Relaxed structures: PbHfO3/Sr0.5Pb0.5HfO3 on KTa0.75Nb0.25O3(001)

Each layer is strained to the substrate's lattice, and an alloy is one ordered cell. In a superlattice, the layers' middles were held while the interfaces relaxed.

Bulk Sr0.5Pb0.5HfO3, strained in its (001) plane, started from a⁻a⁻c⁺ tilts (Sr0.5Pb0.5HfO3), relaxed in r2SCAN:
{"group": "P2_1/m", "cell": {"a": 5.645, "b": 8.383, "c": 5.645, "beta": 90.0}, "sites": [["Hf", "2a", 0, 0, 0], ["Hf", "2d", 0.5, 0, 0.5], ["O", "2e", 0.0485, 0.75, 0.0161], ["O", "2e", 0.4485, 0.75, 0.5002], ["O", "4f", 0.2035, 0.0322, 0.2967], ["O", "4f", 0.3039, 0.0185, 0.8036], ["Pb", "2e", 0.005, 0.75, 0.4831], ["Sr", "2e", 0.4952, 0.25, 0.0208]]}

Bulk Sr0.5Pb0.5HfO3, strained in its (001) plane, started from a⁻a⁻c⁻ tilts (Sr0.5Pb0.5HfO3), relaxed in r2SCAN:
{"group": "P2/c", "cell": {"a": 5.645, "b": 5.645, "c": 8.411, "beta": 90.24}, "sites": [["Hf", "2a", 0, 0, 0], ["Hf", "2b", 0.5, 0.5, 0], ["O", "2e", 0, 0.0236, 0.75], ["O", "2f", 0.5, 0.471, 0.75], ["O", "4g", 0.1903, 0.31, 0.0093], ["O", "4g", 0.3052, 0.1949, 0.4891], ["Pb", "2f", 0.5, 0.0117, 0.75], ["Sr", "2e", 0, 0.4976, 0.75]]}

A superlattice of the two layers (24 Hf, 72 O, 17 Pb and 7 Sr atoms), relaxed in r2SCAN:
120
Lattice="5.645 0 0 0 5.645 0 0 -0.2456 50.5837" pbc="T T T"
Hf 5.64 0.001 -0.004
O 3.902 1.084 -0.004
Hf 2.82 2.828 0
O 4.547 3.919 0.128
Pb 2.771 0.027 2.08
O 0.165 0.087 2.113
O 2.658 2.712 2.114
Pb 0.058 2.775 2.135
O 3.923 4.525 4.104
Hf 0.003 -0.021 4.225
O 4.564 1.715 4.172
Hf 2.828 2.798 4.227
O 1.097 3.894 4.274
O 1.732 1.072 4.35
O 2.993 2.829 6.34
Pb 5.598 2.811 6.338
Pb 2.88 5.59 6.34
O 5.476 5.564 6.339
O 1.093 1.681 8.361
O 1.729 4.503 8.361
O 3.916 1.046 8.547
Hf 2.822 2.774 8.454
O 4.552 3.868 8.547
Hf 0 5.597 8.454
Pb 0.056 2.762 10.567
O 2.645 2.762 10.567
O 0.177 5.585 10.567
Pb 2.767 5.585 10.567
O 4.552 1.657 12.588
O 3.916 4.479 12.588
Hf 2.822 2.75 12.681
Hf 0 5.573 12.681
O 1.729 1.022 12.774
O 1.093 3.844 12.774
O 3 2.738 14.794
Pb 5.589 2.738 14.794
Pb 2.878 5.561 14.794
O 5.468 5.561 14.794
O 1.086 1.636 16.804
O 1.723 4.451 16.841
Hf 2.82 2.725 16.91
Hf 5.641 5.549 16.91
O 3.906 0.99 16.984
O 4.547 3.821 17.015
Pb 2.763 -0.088 19.038
O 0.165 -0.033 19.024
Pb 0.048 2.679 19.019
O 2.656 2.65 19.024
O 4.546 1.61 21.098
Hf 2.815 2.703 21.139
O 3.898 4.446 21.062
Hf 5.638 5.526 21.143
O 1.088 3.796 21.18
O 1.733 0.967 21.293
Pb 5.58 2.741 23.228
O 2.973 2.769 23.242
O 5.523 5.417 23.242
Sr 2.832 5.504 23.267
O 1.109 1.574 25.211
Hf 2.823 2.682 25.347
O 1.748 4.43 25.321
Hf 0.001 5.505 25.349
O 3.898 0.936 25.378
O 4.537 3.791 25.485
Sr 2.815 5.501 27.445
O 0.122 -0.057 27.451
Pb 0.067 2.628 27.456
O 2.672 2.606 27.451
O 4.557 1.573 29.502
O 3.901 4.411 29.453
Hf 2.827 2.66 29.554
O 1.106 3.765 29.607
Hf 0.004 5.488 29.555
O 1.756 0.912 29.655
O 2.982 2.679 31.658
Pb 5.587 2.683 31.656
O 5.515 5.436 31.658
Sr 2.843 5.474 31.661
O 1.1 1.548 33.67
O 1.75 4.395 33.684
O 3.895 0.898 33.84
Hf 2.822 2.647 33.762
Hf 0 5.469 33.762
O 4.545 3.746 33.854
Pb 0.066 2.638 35.865
O 2.659 2.638 35.865
O 0.133 5.461 35.865
Sr 2.809 5.461 35.865
O 4.545 1.53 37.875
O 3.895 4.378 37.889
O 1.75 0.881 38.045
Hf 2.822 2.629 37.967
Hf 0 5.452 37.967
O 1.1 3.728 38.059
O 2.986 2.621 40.07
Pb 5.579 2.621 40.07
Sr 2.836 5.443 40.07
O 5.512 5.443 40.07
O 1.094 1.514 42.068
O 1.744 4.358 42.108
O 3.889 0.86 42.235
Hf 2.819 2.609 42.173
Hf 5.64 5.434 42.171
O 4.536 3.716 42.28
O 0.125 -0.155 44.275
Sr 2.8 -0.215 44.269
Pb 0.057 2.566 44.28
O 2.663 2.56 44.275
O 4.536 1.493 46.332
O 3.889 4.346 46.27
Hf 2.817 2.598 46.378
O 1.09 3.691 46.419
Hf 5.639 5.417 46.376
O 1.74 0.851 46.483
Pb 5.581 2.633 48.48
O 2.969 2.659 48.481
O 5.521 5.312 48.481
Sr 2.83 5.404 48.474
O 1.107 1.469 50.44
O 1.739 4.318 50.518
